Relaxed surfaces of ReGe3O8 (Pmn21)

Miller indices refer to the conventional cell with roughly a = 2.9 Å, b = 17.9 Å, c = 4.5 Å. A slab's termination, or an adsorbate's site, needn't be the most stable one. Unless it was free, the lattice is the bulk crystal's, which may come from another functional.

A (010) slab (24 Ge, 64 O and 8 Re atoms), relaxed in r2SCAN with the first 52 atoms held:
96
Lattice="5.7403 0 0 -0.0067 8.9626 0 0 0 32.7409" pbc="T T F"
O 2.867 3.101 11.612
O 5.737 3.101 11.612
O 2.864 7.583 11.612
O 5.734 7.583 11.612
Ge 1.432 2.251 12.475
Ge 4.303 2.251 12.475
Ge 1.429 6.732 12.475
Ge 4.299 6.732 12.475
O 2.868 1.4 13.34
O 5.738 1.4 13.34
O 2.865 5.882 13.34
O 5.735 5.882 13.34
O 1.431 3.641 13.798
O 4.302 3.641 13.798
O 1.428 8.122 13.798
O 4.298 8.122 13.798
Ge 2.869 0.01 14.662
Ge 5.739 0.01 14.662
Ge 2.866 4.492 14.662
Ge 5.736 4.492 14.662
O 1.434 0.861 15.526
O 4.304 0.861 15.526
O 1.43 5.342 15.526
O 4.3 5.342 15.526
O 2.867 3.104 15.989
O 5.737 3.104 15.989
O 2.864 7.585 15.989
O 5.734 7.585 15.989
Ge 1.432 2.249 16.851
Ge 4.303 2.249 16.851
Ge 1.429 6.731 16.851
Ge 4.299 6.731 16.851
O 2.868 1.392 17.706
O 5.738 1.392 17.706
O 2.865 5.873 17.706
O 5.735 5.873 17.706
O 1.432 3.621 18.191
O 4.302 3.621 18.191
O 1.428 8.102 18.191
O 4.299 8.102 18.191
Ge 2.869 0.013 19.036
Ge 5.739 0.013 19.036
Ge 2.866 4.495 19.036
Ge 5.736 4.495 19.036
O 1.433 0.887 19.878
O 4.303 0.887 19.878
O 1.43 5.368 19.878
O 4.3 5.368 19.878
O 0.007 3.228 20.454
O 2.877 3.228 20.454
O 0.003 7.709 20.454
O 2.874 7.709 20.454
O 2.866 2.868 7.122
O 5.736 2.868 7.122
Ge 1.431 2.349 8.107
Ge 4.301 2.349 8.107
Ge 1.43 6.703 8.056
Ge 4.3 6.703 8.056
O 2.868 1.264 8.866
O 5.738 1.264 8.866
O 2.865 5.771 8.904
O 5.735 5.771 8.904
O 1.431 3.607 9.445
O 4.301 3.607 9.445
O 1.428 8.066 9.448
O 4.298 8.066 9.448
Ge 2.869 -0.001 10.271
Ge 5.739 -0.001 10.271
Ge 2.866 4.497 10.302
Ge 5.736 4.497 10.302
O 1.434 0.874 11.136
O 4.304 0.874 11.136
O 1.43 5.341 11.15
O 4.3 5.341 11.15
Re 1.306 2.15 21.421
Re 4.431 2.206 21.434
Re 1.553 6.694 21.435
Re 4.184 6.65 21.405
O 2.894 1.284 22.287
O -0.003 5.783 22.296
O 5.709 1.035 22.414
O 2.821 5.544 22.434
O 1.316 3.375 22.918
O 4.224 7.879 22.95
O 4.397 3.53 22.957
O 1.498 8.001 22.988
Re 0.146 4.52 23.934
Re 2.765 4.351 23.951
Re 5.607 8.822 24.043
Re 2.966 8.843 24.087
O 1.434 0.886 24.627
O 4.298 1.107 24.784
O 4.295 5.109 24.807
O 0.013 7.626 25.226
O 1.383 4.311 25.331
O 2.89 7.712 25.325

A (010) slab (12 Ge, 32 O and 4 Re atoms), relaxed in r2SCAN with the first 24 atoms held:
48
Lattice="5.3198 0 0 2.2264 4.8355 0 0 0 32.2829" pbc="T T F"
O 5.271 1.672 11.653
O 3.724 4.09 11.653
Ge 3.762 2.41 12.498
Ge 7.536 4.828 12.498
O 3.801 0.729 13.34
O 2.254 3.147 13.34
O 1.05 0.684 13.916
O 4.823 3.102 13.916
Re 2.677 0.032 14.875
Re 1.13 2.45 14.875
O 2.787 1.764 15.842
O 6.561 4.182 15.842
O 5.447 1.764 16.441
O 3.901 4.182 16.441
Re 0.017 0.032 17.407
Re 3.79 2.45 17.407
O 3.71 0.684 18.367
O 2.163 3.102 18.367
O 1.141 0.729 18.943
O 4.914 3.147 18.943
Ge 6.422 2.41 19.785
Ge 4.876 4.828 19.785
O 2.611 1.672 20.63
O 6.384 4.09 20.63
O 5.042 1.526 7.157
O 3.495 3.943 7.157
Ge 0.062 0.039 8.13
Ge 3.835 2.457 8.13
O 3.698 0.664 8.909
O 2.151 3.082 8.909
O 1.109 0.71 9.485
O 4.882 3.127 9.485
Ge 6.429 2.414 10.308
Ge 4.882 4.832 10.308
O 2.602 1.666 11.16
O 6.375 4.084 11.16
O 5.262 1.666 21.123
O 3.715 4.084 21.123
Ge 3.769 2.414 21.975
Ge 7.542 4.832 21.975
O 3.769 0.71 22.798
O 2.222 3.127 22.798
O 1.038 0.664 23.374
O 4.811 3.082 23.374
Ge 2.722 0.039 24.153
Ge 1.175 2.457 24.153
O 2.382 1.526 25.126
O 6.155 3.943 25.126

A (010) slab (12 Ge, 32 O and 4 Re atoms), relaxed in r2SCAN with the first 24 atoms held:
48
Lattice="5.3198 0 0 2.2264 4.8355 0 0 0 32.2564" pbc="T T F"
O 5.254 1.661 11.626
O 3.708 4.079 11.626
Ge 3.765 2.411 12.491
Ge 7.538 4.829 12.491
O 3.822 0.744 13.354
O 2.276 3.162 13.354
O 1.16 0.743 13.817
O 4.934 3.16 13.817
Ge 6.426 2.412 14.679
Ge 4.88 4.83 14.679
O 2.602 1.666 15.535
O 6.375 4.083 15.535
O 5.271 1.672 16.019
O 3.724 4.09 16.019
Ge 3.762 2.41 16.864
Ge 7.536 4.828 16.864
O 3.801 0.729 17.706
O 2.254 3.147 17.706
O 1.05 0.684 18.283
O 4.823 3.102 18.283
Re 2.677 0.032 19.242
Re 1.13 2.45 19.242
O 2.787 1.764 20.208
O 6.561 4.182 20.208
O 5.038 1.525 7.146
O 3.492 3.943 7.146
Ge 0.062 0.041 8.122
Ge 3.835 2.459 8.122
O 3.705 0.668 8.909
O 2.158 3.086 8.909
O 1.116 0.715 9.468
O 4.889 3.132 9.468
Ge 6.428 2.414 10.3
Ge 4.881 4.831 10.3
O 2.593 1.66 11.163
O 6.366 4.078 11.163
O 3.97 4.227 20.8
O 5.379 1.739 20.905
Re 3.701 2.57 21.789
Re 2.317 4.736 21.792
O 3.748 0.71 22.658
O 2.008 3.005 22.73
O 1.043 0.606 23.39
O 4.754 3.115 23.389
Ge 2.759 0.071 24.106
Ge 1.128 2.434 24.198
O 2.412 1.549 25.104
O 6.178 3.972 25.104

A (001) slab (36 Ge, 96 O and 12 Re atoms), relaxed in r2SCAN with the first 52 atoms held:
144
Lattice="5.7403 0 0 0 18.2209 0 0 0 27.7687" pbc="T T F"
O 2.867 15.996 11.546
O 5.737 15.996 11.546
O 1.46 0.3 11.741
O 4.33 0.3 11.741
O 1.442 13.732 11.939
O 4.312 13.732 11.939
O 1.442 4.973 11.951
O 4.313 4.973 11.951
O 1.442 9.34 11.959
O 4.312 9.34 11.959
Re 2.859 1.266 12.768
Re 5.729 1.266 12.768
Ge 0.008 5.829 12.808
Ge 2.878 5.829 12.808
Ge 0.008 10.204 12.809
Ge 2.878 10.204 12.809
Ge 0.008 14.577 12.813
Ge 2.878 14.577 12.813
O 1.443 6.691 13.662
O 4.313 6.691 13.662
O 1.443 11.067 13.66
O 4.313 11.067 13.66
O 1.444 15.419 13.686
O 4.314 15.419 13.686
O 1.433 2.225 13.787
O 4.303 2.225 13.787
O 0.026 17.921 13.982
O 2.896 17.921 13.982
O 0.008 4.488 14.18
O 2.878 4.488 14.18
O 0.009 8.881 14.2
O 2.879 8.881 14.2
O 0.009 13.248 14.191
O 2.879 13.248 14.191
Ge 1.444 12.392 15.049
Ge 4.315 12.392 15.049
Re 1.425 16.955 15.008
Re 4.295 16.955 15.008
Ge 1.444 3.644 15.053
Ge 4.314 3.644 15.053
Ge 1.444 8.017 15.05
Ge 4.315 8.017 15.05
O 0.01 2.801 15.927
O 2.881 2.801 15.927
O 0.01 7.153 15.901
O 2.88 7.153 15.901
O 0.01 11.53 15.903
O 2.88 11.53 15.903
O 0 15.996 16.027
O 2.87 15.996 16.027
O 1.463 0.3 16.223
O 4.333 0.3 16.223
O 1.362 1.454 6.815
O 4.311 0.712 7.237
O 1.446 5.212 7.394
O 4.314 5.203 7.395
O 1.442 9.592 7.413
O 4.312 9.594 7.412
O 1.434 13.89 7.382
O 4.322 13.894 7.384
Re 0.128 1.239 8.239
Re 2.752 1.336 8.176
Ge 0.008 14.472 8.339
Ge 2.876 14.457 8.321
Ge 0.008 5.725 8.367
Ge 2.881 5.73 8.369
Ge 0.007 10.124 8.38
Ge 2.877 10.124 8.381
O 1.467 15.591 9.05
O 4.279 15.592 9.056
O 4.336 2.154 9.249
O 1.444 6.778 9.175
O 4.313 6.789 9.161
O 1.441 11.197 9.157
O 4.313 11.197 9.158
O 1.425 2.286 9.325
O 2.865 18.058 9.373
O 0.008 17.903 9.547
O 0.001 4.475 9.715
O 2.889 4.46 9.703
O 0.008 8.918 9.766
O 2.878 8.919 9.766
O 0.007 13.328 9.771
O 2.877 13.319 9.767
Re 1.537 16.978 10.49
Re 4.155 16.998 10.467
Ge 1.444 3.632 10.608
Ge 4.319 3.562 10.55
Ge 1.443 8.008 10.588
Ge 4.313 8.005 10.588
Ge 1.443 12.399 10.586
Ge 4.312 12.4 10.586
O 2.887 2.793 11.444
O 0.009 7.154 11.432
O 2.877 7.153 11.431
O 0.007 11.536 11.43
O 2.877 11.534 11.431
O 0.007 2.8 11.454
O 1.445 4.975 16.408
O 4.315 4.98 16.407
O 1.445 9.345 16.428
O 4.315 9.345 16.428
O 1.449 13.752 16.453
O 4.319 13.751 16.452
Re 2.993 1.249 17.284
Re 5.607 1.26 17.294
Ge 0.009 5.805 17.269
Ge 2.88 5.805 17.269
Ge 0.01 10.201 17.274
Ge 2.88 10.201 17.274
Ge 0.018 14.62 17.317
Ge 2.887 14.62 17.317
O 1.444 6.722 18.092
O 4.315 6.716 18.099
O 1.446 11.129 18.084
O 4.316 11.129 18.084
O 4.328 15.545 18.156
O 1.456 15.554 18.156
O 1.438 2.127 18.26
O 4.304 2.21 18.457
O 0.01 17.942 18.537
O 2.953 17.934 18.548
O 0.012 4.559 18.656
O 2.874 4.561 18.657
O 0.01 9.003 18.703
O 2.88 9.003 18.703
O 0.017 13.412 18.752
O 2.885 13.413 18.751
Ge 1.442 3.525 19.507
Ge 1.444 7.921 19.478
Ge 4.314 7.926 19.477
Ge 1.446 12.307 19.489
Ge 4.316 12.307 19.489
Ge 4.311 3.61 19.609
Re 4.311 16.932 19.582
Re 1.429 16.975 19.552
O 0.008 7.395 20.445
O 2.88 7.395 20.445
O 0.01 11.763 20.453
O 2.88 11.763 20.452
O 0.027 3.158 20.572
O 2.856 3.159 20.573
O 2.891 16.925 20.865
O 0.033 16.973 20.873

A (011) slab (36 Ge, 96 O and 12 Re atoms, net moment 1.6 μB), relaxed in r2SCAN with the first 58 atoms held:
144
Lattice="5.7403 0 0 2.8668 18.7639 0 0 0 27.5882" pbc="T T F"
O 4.323 18.237 11.526
O 7.193 18.237 11.526
O 2.872 8.29 11.612
O 5.742 8.29 11.612
O 4.307 10.542 11.61
O 7.177 10.542 11.61
Ge 2.871 14.152 11.625
Ge 5.741 14.152 11.625
O 2.874 1.974 11.836
O 5.744 1.974 11.836
Ge 1.438 7.247 12.231
Ge 4.308 7.247 12.231
O 2.872 12.532 12.646
O 5.743 12.532 12.646
O 4.307 14.762 12.674
O 7.177 14.762 12.674
Re 2.855 0.167 12.754
Re 5.726 0.167 12.754
O 1.439 3.962 12.846
O 4.309 3.962 12.846
O 2.873 6.206 12.851
O 5.743 6.206 12.851
Ge 4.308 11.496 13.274
Ge 7.178 11.496 13.274
O 2.89 17.12 13.559
O 5.76 17.12 13.559
Ge 2.874 4.588 13.883
Ge 5.745 4.588 13.883
O 1.439 8.2 13.897
O 4.309 8.2 13.897
O 2.873 10.455 13.898
O 5.743 10.455 13.898
O 1.43 0.855 13.973
O 4.3 0.855 13.973
Re 4.289 15.937 14.325
Re 7.159 15.937 14.325
O 2.875 2.959 14.895
O 5.745 2.959 14.895
O 1.44 5.221 14.918
O 4.31 5.221 14.918
Ge 2.874 8.836 14.929
Ge 5.745 8.836 14.929
O 4.309 12.47 14.927
O 7.179 12.47 14.927
O 2.863 14.762 15.085
O 5.734 14.762 15.085
Ge 1.441 1.93 15.541
Ge 4.311 1.93 15.541
O 4.326 17.167 15.878
O 7.197 17.167 15.878
O 2.876 7.22 15.963
O 5.746 7.22 15.963
O 4.31 9.471 15.961
O 7.18 9.471 15.961
Ge 2.874 13.082 15.977
Ge 5.745 13.082 15.977
O 2.877 0.903 16.188
O 5.747 0.903 16.188
O 5.546 1.105 6.835
O 2.808 1.772 6.821
O 2.871 9.299 7.13
O 5.741 9.292 7.119
Ge 5.756 15.254 7.205
Ge 1.434 8.453 7.892
Ge 4.307 8.453 7.893
O 2.88 13.292 8.073
O 5.757 13.446 8.138
Re 2.607 1.326 8.409
O 2.869 7.27 8.351
O 5.74 7.268 8.351
O 4.485 15.901 8.397
O 7.07 15.928 8.442
Re 5.825 1.069 8.486
O 1.431 4.985 8.55
O 4.302 4.981 8.544
Ge 4.287 12.596 8.989
Ge 7.213 12.589 8.99
O 5.783 18.26 8.976
O 2.879 18.06 9.162
Ge 2.869 5.665 9.403
Ge 5.733 5.662 9.409
O 4.309 1.848 9.531
O 1.322 2.229 9.513
O 5.744 11.5 9.462
O 1.431 9.29 9.56
O 4.312 9.289 9.56
O 2.877 11.467 9.582
Re 4.498 16.974 9.904
Re 7.017 16.988 9.916
O 4.306 13.595 10.543
O 7.184 13.59 10.543
O 2.879 4.013 10.577
O 5.713 4.051 10.617
O 1.437 6.349 10.575
O 4.302 6.366 10.565
Ge 2.872 9.845 10.62
Ge 5.742 9.84 10.623
O 2.883 15.951 10.688
O 5.764 15.827 10.868
Ge 1.425 3.139 11.232
Ge 4.302 3.067 11.193
Ge 1.442 6.174 16.589
Ge 4.311 6.163 16.604
O 2.873 11.489 16.942
O 5.748 11.499 16.934
O 4.288 13.776 17.032
O 7.195 13.796 17.026
O 2.86 5.095 17.14
O 5.764 5.096 17.141
Re 3.014 17.92 17.099
O 1.444 2.843 17.18
O 4.315 2.799 17.151
Re 5.598 17.872 17.157
Ge 4.305 10.461 17.629
Ge 7.187 10.457 17.627
O 5.705 15.957 17.925
O 2.919 16.109 17.875
Ge 2.923 3.544 18.235
Ge 5.707 3.543 18.233
O 4.308 7.052 18.241
O 2.877 9.387 18.182
O 5.746 9.372 18.164
O 7.181 18.447 18.164
O 1.444 7.03 18.256
O 4.36 18.445 18.465
Re 4.157 14.925 18.801
Re 7.329 14.953 18.76
O 4.316 4.196 19.173
Ge 5.746 7.874 19.243
O 4.3 11.376 19.206
O 7.201 11.36 19.209
O 5.74 1.928 19.341
O 1.444 3.996 19.341
Ge 2.876 7.894 19.261
O 5.758 13.809 19.306
O 2.896 1.937 19.35
O 2.852 13.669 19.444
Ge 5.755 11.964 19.926
Ge 4.316 0.886 19.964
O 7.202 15.927 20.13
O 4.275 15.87 20.191
O 1.434 8.179 20.323
O 4.318 8.172 20.324
Ge 1.444 2.451 20.53

A (031) slab (36 Ge, 96 O and 12 Re atoms, net moment 0.6 μB), relaxed in r2SCAN with the first 62 atoms held:
144
Lattice="5.7403 0 0 2.8602 22.6438 0 0 0 27.2049" pbc="T T F"
Re 2.845 21.021 11.343
Re 5.716 21.021 11.343
O 2.883 19.04 11.391
O 5.753 19.04 11.391
Re 4.282 17.653 11.643
Re 7.152 17.653 11.643
O 1.436 4.872 11.678
O 4.307 4.872 11.678
O 1.435 8.014 11.88
O 4.306 8.014 11.88
O 2.857 16.276 11.894
O 5.727 16.276 11.894
Ge 2.868 14.383 12.071
Ge 5.738 14.383 12.071
O 2.869 12.494 12.391
O 5.739 12.494 12.391
Ge 1.434 11.297 12.572
Ge 4.305 11.297 12.572
O 2.87 10.096 12.748
O 5.74 10.096 12.748
O 4.29 21.188 12.733
O 7.16 21.188 12.733
O 1.439 1.845 12.887
O 4.309 1.845 12.887
Ge 2.871 8.205 13.078
Ge 5.741 8.205 13.078
O 4.304 14.542 13.273
O 7.174 14.542 13.273
O 2.872 6.315 13.411
O 5.742 6.315 13.411
O 4.32 18.192 13.55
O 7.19 18.192 13.55
Ge 1.438 5.115 13.582
Ge 4.308 5.115 13.582
O 2.873 3.915 13.754
O 5.743 3.915 13.754
Ge 2.874 2.025 14.085
Ge 5.745 2.025 14.085
O 1.437 8.395 14.275
O 4.307 8.395 14.275
O 2.875 0.132 14.393
O 5.745 0.132 14.393
O 4.305 11.561 14.472
O 7.175 11.561 14.472
Ge 4.301 21.577 14.594
Ge 7.171 21.577 14.594
O 2.867 20.381 14.797
O 5.737 20.381 14.797
Re 2.849 18.36 14.949
Re 5.719 18.36 14.949
O 2.886 16.379 14.997
O 5.757 16.379 14.997
Re 4.285 14.992 15.249
Re 7.156 14.992 15.249
O 1.44 2.211 15.284
O 4.31 2.211 15.284
O 1.439 5.354 15.486
O 4.309 5.354 15.486
O 2.86 13.615 15.5
O 5.73 13.615 15.5
Ge 2.871 11.722 15.677
Ge 5.741 11.722 15.677
O 4.309 17.229 7.266
O 7.179 17.229 7.266
O 1.435 10.679 8.269
O 4.305 10.679 8.269
Ge 2.873 17.032 8.348
Ge 5.743 17.032 8.348
O 2.871 15.144 8.553
O 5.741 15.144 8.553
O 2.87 12.825 8.968
O 5.74 12.825 8.968
Ge 4.305 13.982 9.043
Ge 7.175 13.982 9.042
O 1.436 4.463 9.271
O 4.306 4.463 9.271
Ge 2.87 10.828 9.332
Ge 5.74 10.828 9.332
O 2.87 8.893 9.665
O 5.74 8.893 9.665
O 4.305 17.285 9.654
O 7.175 17.285 9.654
O 2.871 6.594 9.992
O 5.741 6.595 9.992
O 4.286 21.012 10.044
O 7.156 21.012 10.044
Ge 1.435 7.772 10.074
Ge 4.306 7.772 10.074
Ge 2.871 4.648 10.331
Ge 5.741 4.647 10.331
O 2.871 2.697 10.66
O 5.741 2.697 10.66
O 1.435 11.052 10.681
O 4.305 11.052 10.681
O 4.303 14.245 10.841
O 7.173 14.245 10.84
O 2.867 0.409 11.07
O 5.737 0.409 11.07
Ge 1.434 1.605 11.087
Ge 4.304 1.605 11.087
Ge 1.438 8.613 16.082
Ge 4.308 8.612 16.081
O 2.875 9.857 16.112
O 5.74 9.858 16.113
O 4.293 18.415 16.373
O 7.161 18.443 16.365
O 2.873 7.545 16.514
O 5.743 7.545 16.514
O 4.301 21.792 16.494
O 7.172 21.787 16.495
Ge 2.874 5.541 16.836
Ge 5.744 5.541 16.836
O 4.307 11.9 16.9
O 7.178 11.881 16.893
Ge 1.44 2.4 17.098
Ge 4.31 2.402 17.098
O 7.193 15.485 17.122
O 2.874 3.596 17.177
O 5.745 3.596 17.177
O 4.29 15.438 17.242
O 2.877 1.288 17.514
O 5.744 1.288 17.514
Ge 2.868 21.944 17.842
Ge 5.734 21.939 17.842
O 1.439 5.747 17.891
O 4.309 5.746 17.891
Ge 4.304 18.71 18.133
Ge 7.171 18.76 18.125
O 2.878 19.921 18.211
O 5.724 19.928 18.199
O 2.831 13.529 18.608
O 5.818 13.508 18.6
Re 5.866 15.495 18.631
O 2.835 17.577 18.594
O 5.771 17.591 18.615
Re 2.707 15.491 18.65
Re 7.186 12.112 18.882
Re 4.311 12.185 18.887
O 4.301 22.111 18.906
O 7.171 22.094 18.905
O 4.299 15.545 19.741
O 5.749 11.393 19.946
O 2.888 11.43 19.973
O 7.212 15.538 20.093
